Relaxed crystal structures

RbBeF3 (Pm-3m), relaxed in HSE06:
{"group": "Pm-3m", "cell": {"a": 3.815}, "sites": [["Rb", "1a", 0, 0, 0], ["Be", "1b", 0.5, 0.5, 0.5], ["F", "3c", 0, 0.5, 0.5]]}
